Relaxed point defects in MgB12C2 (Imma)

Each is one defect in a periodic cell, named by the atoms that it adds and removes. Nearby atoms may have rearranged, and its site needn't be the most stable one. Unless it was free, the lattice is the bulk crystal's, which may come from another functional.

Mg in place of one B atom (B95C16Mg9, charge +3), loosely relaxed in r2SCAN:
120
Lattice="-5.603 0 -7.9157 -5.603 0 7.9157 0 9.8023 0" pbc="T T T"
B -5.596 6.531 -7.76
B -5.608 8.152 -7.814
B -6.502 5.555 -6.637
B -5.548 4.067 -6.476
Mg -6.592 2.168 -6.204
B -7.429 9.187 -5.266
B -3.77 9.181 -5.264
B -7.492 5.538 -5.223
Mg -5.574 7.342 -5.019
C -5.569 3.358 -4.856
C -5.565 1.737 -4.529
B -6.899 0.863 -4.3
B -4.29 0.874 -4.325
B -6.941 4.109 -4.333
B -4.235 4.11 -4.345
B -8.416 1.641 -3.795
B -2.796 1.641 -3.81
B -8.397 3.268 -3.779
B -2.797 3.268 -3.786
B -6.926 8.964 -3.551
B -4.278 8.973 -3.552
B -6.94 5.753 -3.536
B -4.249 5.752 -3.538
C -5.598 6.499 -2.931
C -5.602 8.212 -2.929
B -7.519 0.611 -2.669
B -3.689 0.607 -2.674
B -7.498 4.286 -2.675
B -3.697 4.291 -2.681
Mg -5.615 2.53 -2.554
B -8.402 5.826 -2.517
B -2.789 5.826 -2.517
B -8.395 8.866 -2.541
B -2.81 8.866 -2.54
B -5.597 5.833 -1.432
B -5.607 8.874 -1.44
B -6.52 0.618 -1.268
B -4.695 0.613 -1.273
B -10.285 4.269 -1.269
B -6.509 4.295 -1.252
B -4.684 4.295 -1.259
Mg -2.842 2.51 -1.199
Mg -8.381 2.513 -1.125
C -8.395 6.494 -1.025
C -2.8 6.49 -1.023
C -8.392 8.193 -1.038
C -2.818 8.182 -1.036
B -1.48 8.912 -0.462
B -9.733 5.74 -0.419
B -7.056 5.742 -0.405
B -4.139 5.742 -0.407
B -1.454 5.747 -0.418
B -9.733 8.91 -0.444
B -4.154 8.948 -0.421
B -7.066 8.958 -0.42
B -5.612 1.637 -0.164
B -5.597 3.267 -0.157
B -1.557 0.735 0.205
B -5.599 6.54 0.172
B -5.611 8.161 0.17
B -9.706 0.826 0.354
B -7.08 0.817 0.403
B -4.166 0.805 0.397
B -9.719 4.082 0.408
B -7.056 4.07 0.42
B -4.142 4.08 0.414
B -1.451 4.108 0.395
C -8.467 1.624 1.004
C -2.819 1.556 0.973
C -8.408 3.312 1.024
C -2.795 3.33 1.014
Mg -8.345 7.321 1.1
Mg -2.858 7.317 1.099
B -10.271 9.07 1.209
B -0.901 9.104 1.207
B -6.503 5.526 1.276
B -4.693 5.53 1.275
B -10.274 5.561 1.27
B -6.524 9.17 1.27
B -4.707 9.168 1.271
B -5.617 0.919 1.441
B -5.597 3.981 1.443
B -8.443 0.933 2.498
B -2.807 0.897 2.52
B -8.395 3.986 2.528
B -2.799 3.998 2.542
B -9.289 5.539 2.694
B -7.486 5.53 2.691
B -3.702 5.533 2.692
B -7.539 9.188 2.655
B -3.683 9.174 2.666
Mg -5.617 7.312 2.838
C -5.603 1.589 2.929
C -5.595 3.312 2.933
B -6.953 0.837 3.52
B -4.265 0.836 3.539
B -6.937 4.069 3.546
B -4.256 4.068 3.55
B -8.394 6.546 3.793
B -2.794 6.544 3.79
B -8.423 8.169 3.78
B -2.776 8.167 3.774
B -6.952 8.955 4.34
B -4.25 8.954 4.349
B -6.935 5.737 4.37
B -4.254 5.737 4.369
C -5.598 8.185 4.929
Mg -5.61 2.496 5.006
C -5.594 6.48 4.969
B -7.512 0.608 5.18
B -3.693 0.61 5.216
B -7.489 4.277 5.226
B -3.703 4.279 5.231
B -5.599 8.859 6.415
B -6.494 0.597 6.545
B -5.592 5.818 6.47
B -4.732 0.616 6.589
B -6.499 4.269 6.646
B -5.633 1.592 7.64
B -5.584 3.248 7.77

Mg in place of one B atom (B95C16Mg9, charge -1), loosely relaxed in r2SCAN:
120
Lattice="-5.603 0 -7.9157 -5.603 0 7.9157 0 9.8023 0" pbc="T T T"
B -5.61 6.532 -7.762
B -5.609 8.154 -7.764
B -5.61 3.977 -6.495
Mg -5.613 1.494 -6.223
B -7.458 9.22 -5.255
B -3.759 9.22 -5.25
B -3.713 5.538 -5.234
Mg -5.606 7.453 -5.096
C -5.61 3.365 -4.898
B -6.947 4.108 -4.352
B -4.273 4.107 -4.352
B -6.946 0.887 -4.269
B -4.272 0.887 -4.268
C -5.608 1.77 -4.336
B -8.436 1.64 -3.774
B -2.783 1.64 -3.773
B -8.408 3.269 -3.782
B -2.811 3.27 -3.782
B -6.952 8.989 -3.552
B -4.267 8.99 -3.551
B -6.953 5.756 -3.55
B -4.265 5.756 -3.549
C -5.61 6.508 -2.943
C -5.61 8.232 -2.939
B -7.563 0.606 -2.661
B -3.658 0.607 -2.658
B -7.508 4.291 -2.682
B -3.713 4.292 -2.681
Mg -5.614 2.53 -2.464
B -8.411 5.83 -2.526
B -2.808 5.83 -2.525
B -8.419 8.869 -2.545
B -2.799 8.87 -2.544
B -5.608 5.841 -1.433
B -5.61 8.892 -1.443
B -6.538 0.619 -1.263
B -4.681 0.62 -1.264
B -6.525 4.307 -1.253
B -4.69 4.309 -1.254
B -0.913 4.289 -1.282
Mg -8.509 2.403 -1.111
Mg -2.708 2.404 -1.112
C -8.407 6.492 -1.025
C -2.808 6.495 -1.025
C -8.402 8.197 -1.05
C -2.817 8.199 -1.049
B -9.756 5.739 -0.421
B -1.462 5.739 -0.421
B -7.069 5.751 -0.404
B -4.147 5.752 -0.404
B -9.738 8.954 -0.444
B -7.068 8.96 -0.421
B -4.151 8.962 -0.421
B -1.479 8.954 -0.445
B -5.61 1.639 -0.168
B -5.608 3.279 -0.157
B -5.609 6.55 0.17
B -5.61 8.172 0.162
B -9.733 0.776 0.278
B -1.486 0.775 0.273
B -7.069 0.836 0.412
B -4.151 0.837 0.412
B -9.755 4.068 0.397
B -7.071 4.077 0.413
B -4.146 4.079 0.414
B -1.465 4.069 0.397
C -8.417 1.592 1.002
C -2.802 1.589 1.001
C -8.413 3.322 1.012
C -2.807 3.32 1.011
Mg -8.497 7.412 1.083
Mg -2.726 7.413 1.082
B -10.297 9.173 1.207
B -0.921 9.175 1.207
B -10.311 5.52 1.263
B -6.517 5.538 1.275
B -4.702 5.54 1.273
B -0.91 5.519 1.265
B -6.525 9.179 1.263
B -4.696 9.179 1.262
B -5.61 0.92 1.431
B -5.609 3.992 1.439
B -8.442 0.937 2.52
B -2.776 0.936 2.52
B -8.418 3.989 2.525
B -2.801 3.989 2.524
B -7.507 5.535 2.682
B -3.71 5.536 2.683
B -1.901 5.537 2.68
B -7.531 9.184 2.665
B -3.685 9.182 2.665
Mg -5.606 7.359 2.838
C -5.609 1.587 2.925
C -5.609 3.319 2.939
B -6.962 0.834 3.521
B -4.257 0.833 3.521
B -6.958 4.071 3.547
B -4.261 4.071 3.547
B -8.414 6.552 3.781
B -2.804 6.552 3.78
B -8.426 8.177 3.767
B -2.792 8.177 3.765
B -6.957 8.952 4.331
B -4.261 8.951 4.33
B -6.954 5.742 4.359
B -4.264 5.741 4.358
C -5.61 8.195 4.938
C -5.609 6.484 4.959
Mg -5.613 2.399 5.061
B -7.482 0.594 5.189
B -3.737 0.591 5.189
B -7.506 4.285 5.223
B -3.714 4.286 5.224
B -5.608 8.854 6.443
B -5.609 5.827 6.47
B -6.53 0.594 6.569
B -4.684 0.594 6.57
B -4.702 4.29 6.632
B -5.607 1.614 7.546
B -5.61 3.244 7.704

Mg in place of one B atom (B95C16Mg9, charge -3), loosely relaxed in r2SCAN:
120
Lattice="-5.603 0 -7.9157 -5.603 0 7.9157 0 9.8023 0" pbc="T T T"
B -5.635 6.545 -7.772
B -5.634 8.153 -7.781
B -4.736 9.113 -6.655
B -4.735 5.583 -6.645
B -5.594 0.893 -6.493
B -5.593 3.999 -6.49
B -7.48 5.538 -5.228
B -3.742 5.604 -5.215
B -3.738 9.083 -5.228
B -7.483 9.153 -5.243
C -5.593 1.569 -4.985
C -5.594 3.316 -4.98
Mg -5.635 7.355 -5.037
B -6.949 0.823 -4.373
B -4.258 0.801 -4.379
B -6.941 4.06 -4.361
B -4.265 4.08 -4.372
B -8.419 1.623 -3.81
B -2.786 1.612 -3.844
B -8.422 3.262 -3.803
B -2.786 3.271 -3.837
B -6.934 8.965 -3.559
B -4.274 8.955 -3.556
B -6.931 5.725 -3.539
B -4.278 5.732 -3.538
C -5.601 8.219 -2.953
C -5.601 6.491 -2.94
B -7.503 0.602 -2.69
B -3.704 0.614 -2.697
Mg -5.645 2.383 -2.735
B -9.303 4.29 -2.683
B -7.501 4.262 -2.673
B -3.709 4.254 -2.685
B -1.907 4.279 -2.691
B -8.392 5.822 -2.521
B -2.812 5.811 -2.512
B -8.397 8.868 -2.542
B -2.805 8.871 -2.53
B -5.59 8.928 -1.47
B -5.592 5.847 -1.448
B -6.491 0.649 -1.277
B -4.714 0.692 -1.268
B -6.486 4.323 -1.248
B -4.721 4.269 -1.247
C -8.407 8.202 -1.053
Mg -3.04 2.386 -1.022
C -8.405 6.511 -1.037
C -2.792 6.485 -1.033
C -2.789 8.212 -1.048
Mg -8.124 2.394 -0.851
B -7.033 8.93 -0.46
B -1.465 5.728 -0.42
B -9.766 5.77 -0.423
B -7.035 5.832 -0.426
B -4.122 5.753 -0.421
B -9.768 8.931 -0.44
B -4.114 8.997 -0.447
B -1.464 8.969 -0.435
B -5.638 3.322 -0.105
B -5.554 6.585 0.107
B -5.551 8.175 0.088
B -9.751 0.741 0.381
B -7.022 0.696 0.369
B -4.161 0.829 0.389
B -1.454 0.839 0.393
B -4.157 4.093 0.417
B -1.455 4.062 0.4
B -9.743 4.157 0.391
B -7.044 4.265 0.401
C -8.39 1.169 0.988
C -2.795 1.558 1.028
C -2.8 3.331 1.029
C -8.385 3.679 0.988
Mg -8.395 7.393 1.049
Mg -2.821 7.396 1.043
B -6.49 9.066 1.241
B -4.637 9.12 1.22
B -0.912 5.538 1.265
B -4.654 5.636 1.257
B -6.481 5.697 1.272
B -0.912 9.159 1.253
B -5.566 0.77 1.406
B -5.573 4.155 1.434
Mg -6.919 2.426 1.866
B -8.418 0.758 2.506
B -2.802 0.89 2.511
B -2.804 4.005 2.52
B -8.417 4.124 2.507
B -3.656 5.597 2.674
B -7.518 5.668 2.69
B -7.512 9.03 2.674
B -3.659 9.106 2.658
Mg -5.553 7.399 2.848
C -5.605 1.169 2.949
C -5.61 3.674 2.971
B -6.95 0.667 3.548
B -4.243 0.721 3.54
B -6.951 4.222 3.555
B -4.254 4.171 3.551
B -2.757 6.542 3.806
B -8.449 6.551 3.844
B -8.447 8.135 3.831
B -2.759 8.146 3.793
B -6.97 5.794 4.382
B -4.233 5.771 4.373
B -6.969 8.892 4.365
B -4.23 8.92 4.358
Mg -5.534 2.42 4.846
C -5.603 6.503 4.98
C -5.6 8.192 4.974
B -7.511 0.606 5.213
B -3.696 0.597 5.219
B -5.608 5.82 6.474
B -5.607 8.878 6.462
B -6.505 0.632 6.623
B -4.697 0.609 6.62
B -6.501 4.263 6.63
B -4.698 4.29 6.631
B -5.58 1.632 7.743
B -5.581 3.265 7.75

Mg in place of one B atom (B95C16Mg9, charge +2, atomic moments summing to 0.7 μB), loosely relaxed in r2SCAN:
120
Lattice="-5.603 0 -7.9157 -5.603 0 7.9157 0 9.8023 0" pbc="T T T"
B -5.606 6.534 -7.762
B -5.591 8.153 -7.797
B -6.452 9.161 -6.705
B -6.505 5.551 -6.639
B -5.556 4.057 -6.479
Mg -6.595 2.146 -6.216
B -7.418 9.203 -5.273
B -3.747 9.183 -5.251
B -7.494 5.537 -5.225
Mg -5.546 7.379 -5.044
C -5.572 3.36 -4.862
C -5.557 1.726 -4.537
B -6.902 0.862 -4.301
B -4.266 0.867 -4.321
B -6.942 4.11 -4.334
B -4.237 4.108 -4.345
B -8.415 1.64 -3.795
B -2.786 1.64 -3.793
B -8.399 3.268 -3.779
B -2.796 3.267 -3.783
B -6.923 8.97 -3.557
B -6.94 5.754 -3.54
B -4.251 5.75 -3.54
B -4.264 8.971 -3.549
C -5.598 6.499 -2.935
C -5.598 8.216 -2.933
B -9.299 0.611 -2.693
B -7.52 0.613 -2.672
B -3.68 0.609 -2.673
B -7.499 4.285 -2.675
B -3.698 4.29 -2.679
Mg -5.617 2.52 -2.555
B -8.401 5.825 -2.519
B -2.793 5.827 -2.519
B -8.391 8.866 -2.548
B -2.798 8.87 -2.536
B -5.6 5.831 -1.433
B -5.606 8.877 -1.442
B -6.525 0.617 -1.268
B -4.695 0.613 -1.272
B -10.288 4.273 -1.271
B -6.512 4.292 -1.253
B -4.686 4.293 -1.259
Mg -2.822 2.478 -1.197
Mg -8.423 2.473 -1.102
C -8.391 8.192 -1.056
C -8.397 6.49 -1.027
C -2.802 6.492 -1.023
C -2.81 8.189 -1.028
B -1.473 8.945 -0.457
B -9.738 5.741 -0.418
B -7.06 5.74 -0.405
B -4.141 5.742 -0.408
B -1.456 5.744 -0.419
B -9.733 8.889 -0.446
B -7.069 8.956 -0.424
B -4.155 8.951 -0.419
B -5.622 1.635 -0.166
B -5.601 3.266 -0.157
B -1.541 0.751 0.195
B -5.603 6.54 0.171
B -5.611 8.161 0.166
B -9.738 0.79 0.399
B -7.092 0.813 0.405
B -4.178 0.814 0.4
B -9.726 4.078 0.406
B -7.061 4.066 0.419
B -4.145 4.08 0.413
B -1.452 4.105 0.393
C -8.47 1.608 1.021
C -2.838 1.551 0.964
C -8.412 3.31 1.026
C -2.8 3.333 1.011
Mg -2.833 7.335 1.093
Mg -8.391 7.354 1.093
B -10.234 9.085 1.204
B -6.507 5.527 1.275
B -4.696 5.531 1.274
B -10.282 5.553 1.268
B -6.528 9.167 1.267
B -4.709 9.17 1.267
B -5.624 0.916 1.437
B -5.599 3.981 1.442
B -8.434 0.931 2.516
B -2.807 0.899 2.515
B -8.399 3.985 2.529
B -2.802 3.998 2.54
B -9.294 5.538 2.691
B -7.49 5.531 2.689
B -3.704 5.534 2.69
B -7.529 9.181 2.665
B -3.681 9.177 2.662
Mg -5.628 7.327 2.842
C -5.603 1.587 2.926
C -5.597 3.312 2.935
B -6.952 0.832 3.52
B -4.262 0.836 3.54
B -6.94 4.07 3.548
B -4.258 4.068 3.551
B -8.397 6.546 3.791
B -2.793 6.547 3.787
B -8.413 8.168 3.783
B -2.769 8.172 3.762
B -6.946 8.953 4.339
B -4.244 8.957 4.346
B -6.938 5.739 4.368
B -4.254 5.739 4.367
C -5.594 8.191 4.933
Mg -5.623 2.464 5.017
C -5.595 6.481 4.969
B -7.493 0.603 5.179
B -7.491 4.28 5.227
B -3.704 4.279 5.23
B -5.589 8.858 6.426
B -6.5 0.589 6.535
B -5.595 5.819 6.471
B -4.725 0.627 6.616
B -6.499 4.269 6.643
B -5.671 1.594 7.639
B -5.587 3.246 7.759

Mg in place of one B atom (B95C16Mg9, charge +4, atomic moments summing to 0.6 μB), loosely relaxed in r2SCAN:
120
Lattice="-5.603 0 -7.9157 -5.603 0 7.9157 0 9.8023 0" pbc="T T T"
B -5.611 8.187 -7.815
B -5.59 6.543 -7.727
B -6.501 5.554 -6.62
B -5.542 4.067 -6.464
Mg -6.66 2.208 -6.191
B -7.437 9.193 -5.267
B -3.771 9.2 -5.262
B -7.491 5.532 -5.212
Mg -5.579 7.327 -5.005
C -5.564 3.329 -4.83
C -5.559 1.728 -4.565
B -6.912 0.846 -4.32
B -4.275 0.863 -4.331
B -6.945 4.1 -4.322
B -4.228 4.099 -4.334
B -8.416 1.641 -3.803
B -2.794 1.642 -3.812
B -8.401 3.266 -3.771
B -2.789 3.267 -3.775
B -6.926 8.958 -3.557
B -4.281 8.967 -3.554
B -6.938 5.749 -3.528
B -4.248 5.747 -3.53
C -5.596 6.496 -2.926
C -5.604 8.21 -2.934
B -7.512 0.615 -2.681
B -3.694 0.61 -2.681
B -9.309 4.281 -2.677
B -7.501 4.285 -2.667
B -3.691 4.29 -2.672
Mg -5.609 2.537 -2.55
B -8.403 5.825 -2.511
B -2.785 5.825 -2.511
B -8.394 8.864 -2.547
B -2.816 8.861 -2.549
B -5.595 5.834 -1.429
B -5.608 8.873 -1.446
B -6.518 0.618 -1.278
B -4.699 0.613 -1.281
B -10.283 4.264 -1.254
B -4.683 4.296 -1.255
B -0.892 4.266 -1.257
Mg -2.859 2.518 -1.202
B -6.507 4.295 -1.248
Mg -8.355 2.53 -1.134
C -8.394 6.492 -1.019
C -2.796 6.488 -1.018
C -8.393 8.188 -1.039
C -2.821 8.179 -1.043
B -9.731 8.92 -0.476
B -1.484 8.908 -0.492
B -9.728 5.744 -0.406
B -7.053 5.741 -0.403
B -4.139 5.741 -0.404
B -1.453 5.753 -0.404
B -4.156 8.948 -0.426
B -7.066 8.957 -0.426
B -5.613 1.639 -0.173
B -5.596 3.268 -0.154
B -1.587 0.734 0.197
B -5.599 6.54 0.175
B -5.612 8.16 0.166
B -9.653 0.834 0.312
B -7.074 0.815 0.394
B -4.174 0.803 0.387
B -9.714 4.077 0.42
B -7.053 4.071 0.424
B -4.145 4.084 0.416
B -1.452 4.11 0.402
C -8.454 1.632 0.997
C -2.835 1.555 0.962
C -8.403 3.312 1.031
C -2.804 3.337 1.016
Mg -8.292 7.296 1.103
Mg -2.902 7.3 1.101
B -10.27 9.114 1.194
B -0.929 9.134 1.187
B -6.501 5.524 1.281
B -4.693 5.529 1.279
B -10.266 5.559 1.286
B -6.525 9.173 1.263
B -4.708 9.169 1.265
B -5.618 0.92 1.435
B -5.596 3.979 1.446
B -8.437 0.935 2.494
B -2.817 0.896 2.513
B -8.39 3.98 2.537
B -2.803 3.996 2.55
B -7.538 9.189 2.649
B -9.286 5.531 2.706
B -7.483 5.526 2.698
B -3.702 5.53 2.698
B -3.689 9.172 2.661
Mg -5.615 7.306 2.842
C -5.604 1.59 2.922
C -5.594 3.311 2.934
B -6.95 0.839 3.514
B -4.269 0.836 3.532
B -6.933 4.068 3.552
B -4.258 4.066 3.555
B -8.392 6.542 3.797
B -2.793 6.54 3.795
B -8.428 8.166 3.765
B -2.776 8.163 3.764
B -6.951 8.954 4.333
B -4.253 8.953 4.342
B -6.931 5.737 4.377
B -4.255 5.738 4.375
C -5.598 8.182 4.927
Mg -5.61 2.502 4.988
C -5.593 6.483 4.979
B -7.512 0.609 5.171
B -3.692 0.612 5.202
B -7.483 4.279 5.236
B -5.602 8.863 6.402
B -6.495 0.599 6.542
B -5.588 5.826 6.479
B -4.732 0.618 6.574
B -5.632 1.564 7.667
B -5.581 3.243 7.799

Mg in place of one B atom (B95C16Mg9, charge -2, atomic moments summing to 0.6 μB), loosely relaxed in r2SCAN:
120
Lattice="-5.603 0 -7.9157 -5.603 0 7.9157 0 9.8023 0" pbc="T T T"
B -5.632 6.547 -7.774
B -5.635 8.154 -7.783
B -4.737 9.113 -6.656
B -4.732 5.585 -6.645
B -5.598 0.892 -6.492
B -5.59 4.001 -6.488
B -7.48 5.536 -5.231
B -3.739 5.604 -5.218
B -3.74 9.084 -5.228
B -7.486 9.153 -5.245
C -5.596 1.565 -4.989
C -5.592 3.319 -4.98
Mg -5.636 7.358 -5.034
B -6.952 0.82 -4.376
B -4.262 0.8 -4.378
B -6.937 4.061 -4.363
B -4.265 4.083 -4.372
B -8.419 1.62 -3.81
B -2.789 1.611 -3.84
B -8.415 3.258 -3.799
B -2.786 3.272 -3.832
B -6.936 8.963 -3.56
B -4.276 8.955 -3.555
B -6.927 5.726 -3.541
B -4.277 5.737 -3.54
C -5.6 6.491 -2.932
C -5.603 8.224 -2.947
Mg -5.646 2.361 -2.805
B -7.505 0.598 -2.692
B -3.707 0.614 -2.698
B -1.911 0.606 -2.699
B -9.298 4.288 -2.681
B -7.497 4.264 -2.68
B -3.702 4.262 -2.69
B -1.904 4.284 -2.69
B -8.391 5.821 -2.52
B -2.807 5.819 -2.513
B -8.399 8.864 -2.542
B -2.806 8.873 -2.529
B -5.593 8.945 -1.467
B -5.588 5.836 -1.447
B -6.502 0.683 -1.282
B -4.71 0.722 -1.273
B -6.486 4.293 -1.266
B -4.698 4.265 -1.266
Mg -2.944 2.366 -1.046
C -8.398 6.504 -1.034
C -2.796 6.486 -1.03
C -8.402 8.205 -1.049
C -2.793 8.221 -1.046
Mg -8.261 2.365 -0.889
B -7.035 8.948 -0.455
B -4.121 5.75 -0.42
B -1.463 5.731 -0.421
B -9.763 5.769 -0.424
B -7.032 5.809 -0.426
B -9.768 8.929 -0.441
B -4.12 9.012 -0.444
B -1.465 8.972 -0.436
B -5.605 3.32 -0.116
B -5.555 6.58 0.113
B -5.557 8.179 0.092
B -9.759 0.738 0.387
B -7.031 0.727 0.372
B -1.454 0.837 0.397
B -4.156 0.851 0.393
B -4.128 4.087 0.418
B -1.449 4.066 0.401
B -9.744 4.158 0.391
B -7.051 4.23 0.397
C -8.402 1.184 0.996
C -2.793 1.565 1.029
C -2.789 3.329 1.029
C -8.389 3.661 0.988
Mg -8.397 7.395 1.047
Mg -2.813 7.401 1.041
B -6.492 9.084 1.24
B -4.646 9.135 1.221
B -0.909 5.541 1.265
B -4.653 5.619 1.255
B -6.479 5.67 1.267
B -0.913 9.159 1.252
B -5.57 0.796 1.414
B -5.566 4.13 1.449
Mg -6.959 2.422 1.932
B -8.427 0.758 2.51
B -2.802 0.891 2.511
B -2.797 4.002 2.523
B -8.423 4.124 2.51
B -3.654 5.585 2.679
B -7.518 5.658 2.689
B -7.514 9.037 2.676
B -3.662 9.111 2.658
Mg -5.555 7.402 2.848
C -5.607 1.177 2.962
C -5.607 3.672 2.974
B -4.245 0.722 3.545
B -6.951 0.666 3.557
B -6.948 4.224 3.561
B -4.249 4.166 3.557
B -2.758 6.54 3.804
B -8.446 6.552 3.839
B -8.445 8.137 3.829
B -2.765 8.145 3.789
B -6.967 5.798 4.379
B -4.231 5.769 4.373
B -6.969 8.893 4.367
B -4.233 8.919 4.359
Mg -5.529 2.421 4.854
C -5.599 6.501 4.978
C -5.602 8.192 4.973
B -3.695 0.594 5.22
B -5.604 5.822 6.472
B -5.608 8.877 6.46
B -6.504 0.633 6.624
B -4.698 0.608 6.622
B -6.499 4.264 6.633
B -4.696 4.288 6.632
B -5.582 1.633 7.745
B -5.579 3.265 7.752

Mg in place of one C atom (B96C15Mg9, charge +2), loosely relaxed in r2SCAN:
120
Lattice="-5.603 0 -7.9157 -5.603 0 7.9157 0 9.8023 0" pbc="T T T"
B -5.583 6.532 -7.786
B -5.59 8.128 -7.81
B -5.562 0.659 -6.486
B -5.546 4.107 -6.431
Mg -6.801 2.395 -5.793
Mg -5.556 7.26 -5.035
C -5.571 3.612 -4.883
B -6.905 0.606 -4.363
B -4.275 0.67 -4.386
B -6.912 4.223 -4.329
B -4.24 4.179 -4.343
B -8.332 1.628 -3.817
B -2.862 1.647 -3.816
B -8.364 3.276 -3.798
B -2.81 3.278 -3.794
B -6.962 5.788 -3.521
B -4.216 5.774 -3.526
B -6.945 8.875 -3.533
B -4.257 8.9 -3.543
Mg -5.538 2.532 -2.957
C -5.59 6.495 -2.921
C -5.596 8.168 -2.919
B -9.268 0.638 -2.678
B -7.449 0.597 -2.687
B -3.751 0.608 -2.693
B -1.927 0.645 -2.685
B -9.299 4.257 -2.674
B -7.494 4.293 -2.676
B -3.682 4.301 -2.679
B -8.404 5.82 -2.503
B -2.776 5.828 -2.508
B -8.398 8.867 -2.51
B -2.8 8.876 -2.516
B -5.59 5.815 -1.43
B -5.598 8.864 -1.427
B -10.282 0.634 -1.253
B -6.49 0.612 -1.267
B -4.7 0.608 -1.269
B -0.9 0.633 -1.257
B -10.284 4.256 -1.253
B -6.492 4.271 -1.267
B -4.681 4.275 -1.27
Mg -8.335 2.487 -1.068
Mg -2.842 2.492 -1.139
C -8.392 6.487 -1.019
C -2.786 6.49 -1.019
C -8.393 8.199 -1.021
C -2.798 8.199 -1.024
B -9.725 5.736 -0.409
B -7.049 5.729 -0.409
B -4.133 5.736 -0.41
B -1.443 5.75 -0.411
B -9.729 8.941 -0.429
B -1.454 8.926 -0.434
B -7.057 8.958 -0.405
B -4.139 8.951 -0.405
B -5.592 1.63 -0.163
B -5.587 3.254 -0.162
B -5.595 6.531 0.169
B -5.602 8.152 0.177
B -1.459 0.748 0.404
B -9.717 0.794 0.425
B -7.057 0.823 0.413
B -4.146 0.8 0.408
B -9.724 4.086 0.435
B -7.048 4.06 0.42
B -4.142 4.078 0.416
B -1.429 4.118 0.419
C -2.799 1.517 1.017
C -8.405 1.575 1.026
C -8.398 3.313 1.039
C -2.792 3.359 1.026
Mg -8.334 7.31 1.082
Mg -2.859 7.305 1.075
B -0.915 9.046 1.25
B -10.266 9.053 1.245
B -6.494 5.521 1.275
B -4.698 5.529 1.276
B -10.255 5.59 1.263
B -0.907 5.594 1.267
B -6.507 9.167 1.279
B -4.705 9.156 1.279
B -5.599 0.91 1.442
B -5.592 3.976 1.441
B -2.811 0.828 2.528
B -8.428 0.912 2.509
B -8.395 4.002 2.533
B -2.806 4.051 2.55
B -7.466 5.534 2.697
B -3.72 5.548 2.701
B -9.252 5.584 2.693
B -1.921 5.606 2.689
B -9.29 9.09 2.677
B -3.718 9.135 2.698
B -1.911 9.054 2.675
B -7.495 9.172 2.69
C -5.595 1.593 2.94
C -5.589 3.308 2.939
Mg -5.624 7.318 2.885
B -6.958 0.846 3.554
B -4.25 0.83 3.563
B -6.932 4.062 3.556
B -4.254 4.06 3.563
B -8.349 6.547 3.816
B -2.838 6.542 3.825
B -2.837 8.139 3.822
B -8.362 8.153 3.811
B -6.918 5.729 4.386
B -4.265 5.727 4.388
B -6.944 8.982 4.375
B -4.256 8.971 4.381
Mg -5.609 2.486 5.043
C -5.591 6.485 4.994
C -5.6 8.224 4.976
B -7.482 4.264 5.237
B -5.586 5.805 6.48
B -5.594 8.889 6.461
B -6.487 4.258 6.661
B -5.586 1.623 7.824
B -5.581 3.267 7.809
